Relaxed point defects in MgHg4Se5 (I-4m2)

Each is one defect in a periodic cell, named by the atoms that it adds and removes. Nearby atoms may have rearranged, and its site needn't be the most stable one. Unless it was free, the lattice is the bulk crystal's, which may come from another functional.

One interstitial H atom (HHg20Mg5Se25, charge +1), loosely relaxed in HSE06:
51
Lattice="8.6445 4.3223 0 4.3223 -8.6445 0 2.1611 2.1611 -15.1893" pbc="T T T"
Mg 10.814 2.162 -15.185
Se 6.477 -4.321 -13.83
Se 10.789 -4.327 -13.828
Se 6.529 -0.007 -13.825
Se 10.818 -0.005 -13.814
Se 10.795 4.32 -13.798
Hg 8.619 -4.268 -12.307
Hg 4.362 -0.025 -12.343
Hg 8.676 0.016 -12.26
Hg 12.984 0.015 -12.291
Hg 8.605 4.31 -12.294
Se 4.404 2.162 -10.774
Se 4.269 -2.154 -10.725
Se 8.686 -2.156 -10.708
Se 12.923 -2.159 -10.722
Se 8.654 2.171 -10.702
Hg 2.209 1.556 -9.598
Hg 6.464 -2.045 -9.332
Hg 10.801 -2.162 -9.088
Hg 6.522 2.119 -9.138
Hg 10.781 2.135 -9.116
H 6.436 -5.205 -8.175
Se 10.789 -4.346 -7.613
Se 2.149 -0.022 -7.556
Se 6.499 -0.015 -7.604
Se 10.793 -0.005 -7.575
Se 6.479 -3.968 -7.356
Hg 4.369 -0.01 -6.057
Hg 8.634 -0.005 -6.008
Hg 8.572 4.324 -6.024
Hg 8.79 -4.373 -5.897
Hg 4.179 -4.307 -5.895
Se 4.312 -6.501 -4.475
Se 8.648 -2.152 -4.469
Se 4.298 -2.117 -4.45
Se 4.312 2.111 -4.462
Se 8.634 2.165 -4.496
Hg 6.46 -6.475 -2.906
Hg 6.478 -2.157 -2.924
Hg 2.12 -2.138 -2.907
Hg 10.794 -2.15 -2.899
Hg 6.488 2.15 -2.916
Se 6.496 -4.317 -1.386
Se 10.813 -4.327 -1.387
Se 2.158 0.009 -1.365
Se 6.497 -0.003 -1.376
Se 10.808 0.016 -1.378
Mg 4.333 -4.318 -0.024
Mg 8.658 -4.322 -0.011
Mg 4.332 -0.005 -0.014
Mg 8.642 4.308 -0.003

One interstitial H atom (HHg20Mg5Se25, atomic moments summing to 0.7 μB), loosely relaxed in HSE06:
51
Lattice="8.6445 4.3223 0 4.3223 -8.6445 0 2.1611 2.1611 -15.1893" pbc="T T T"
Se 6.485 -4.325 -13.847
Se 10.803 -4.33 -13.841
Se 6.531 -0.009 -13.837
Se 10.824 -0.008 -13.828
Se 10.806 4.316 -13.813
Hg 8.632 -4.274 -12.31
Hg 4.371 -0.022 -12.334
Hg 8.685 0.013 -12.262
Hg 12.996 0.017 -12.292
Hg 8.622 4.31 -12.293
Se 4.408 2.169 -10.785
Se 4.272 -2.155 -10.736
Se 8.685 -2.158 -10.726
Se 12.917 -2.156 -10.742
Se 8.658 2.169 -10.72
Hg 2.205 1.576 -9.59
Hg 6.469 -2.043 -9.327
Hg 10.803 -2.16 -9.087
Hg 6.529 2.121 -9.137
Hg 10.784 2.146 -9.117
H 6.439 -5.227 -8.165
Se 10.782 -4.347 -7.616
Se 6.501 -0.019 -7.601
Se 10.798 0.002 -7.58
Se 2.146 -0.015 -7.548
Se 6.478 -3.977 -7.359
Hg 4.368 -0.009 -6.053
Hg 8.641 -0.005 -6.01
Hg 8.575 4.323 -6.025
Hg 8.794 -4.366 -5.889
Hg 4.179 -4.312 -5.891
Se 4.31 -6.503 -4.457
Se 8.645 -2.15 -4.453
Se 8.632 2.163 -4.485
Se 4.298 -2.12 -4.438
Se 4.308 2.111 -4.449
Hg 6.465 -6.473 -2.905
Hg 6.477 -2.156 -2.92
Hg 2.12 -2.137 -2.909
Hg 10.798 -2.147 -2.897
Hg 6.491 2.155 -2.919
Se 6.484 -4.316 -1.374
Se 10.801 -4.325 -1.379
Se 2.147 0.009 -1.359
Se 6.483 0.001 -1.369
Se 10.794 0.018 -1.369
Mg 4.32 -4.321 -0.024
Mg 8.647 -4.325 -0.013
Mg 4.32 -0.009 -0.016
Mg 8.639 -0.004 0.002
Mg 8.632 4.304 -0.006

One interstitial H atom (HHg20Mg5Se25, charge -1), loosely relaxed in HSE06:
51
Lattice="8.6445 4.3223 0 4.3223 -8.6445 0 2.1611 2.1611 -15.1893" pbc="T T T"
Mg 2.202 2.117 -15.18
Mg 6.835 2.084 -14.996
Mg 10.406 2.08 -14.994
H 8.592 2.029 -13.912
Se 6.487 -4.378 -13.785
Se 10.776 -4.327 -13.758
Se 10.925 -0.151 -13.813
Se 6.318 -0.139 -13.796
Se 10.729 4.33 -13.753
Hg 8.621 0.527 -12.626
Hg 8.628 -4.184 -12.177
Hg 4.214 0.033 -12.191
Hg 13.007 0.032 -12.189
Hg 8.578 4.474 -12.184
Se 8.614 -1.93 -10.823
Se 4.316 2.223 -10.674
Se 4.28 -2.137 -10.638
Se 12.951 -2.089 -10.58
Se 8.615 2.261 -10.619
Hg 10.649 -2.17 -9.207
Hg 6.559 -2.132 -9.228
Hg 6.514 -6.481 -9.098
Hg 6.46 2.102 -9.083
Hg 10.767 2.121 -9.077
Se 6.457 -4.267 -7.612
Se 10.776 -4.304 -7.608
Se 2.151 0.008 -7.565
Se 10.771 -0.042 -7.565
Se 6.442 -0.026 -7.53
Hg 8.617 -4.328 -6.076
Hg 4.31 -4.365 -6.047
Hg 4.281 -0.045 -5.958
Hg 8.618 0.016 -5.998
Hg 8.608 4.39 -6.047
Se 4.216 -2.227 -4.467
Se 8.643 -2.188 -4.506
Se 4.242 2.177 -4.511
Se 8.698 2.209 -4.51
Se 4.287 -6.476 -4.423
Hg 6.476 2.2 -3.089
Hg 6.441 -2.263 -3.029
Hg 6.449 -6.591 -2.837
Hg 2.114 -2.187 -2.753
Hg 10.737 -2.117 -2.838
Se 6.461 -0.016 -1.649
Se 10.838 -4.372 -1.402
Se 6.434 -4.348 -1.362
Se 2.301 -0.025 -1.231
Se 10.603 -0.028 -1.24
Mg 4.226 -4.412 -0.012
Mg 8.651 -4.407 -0.035
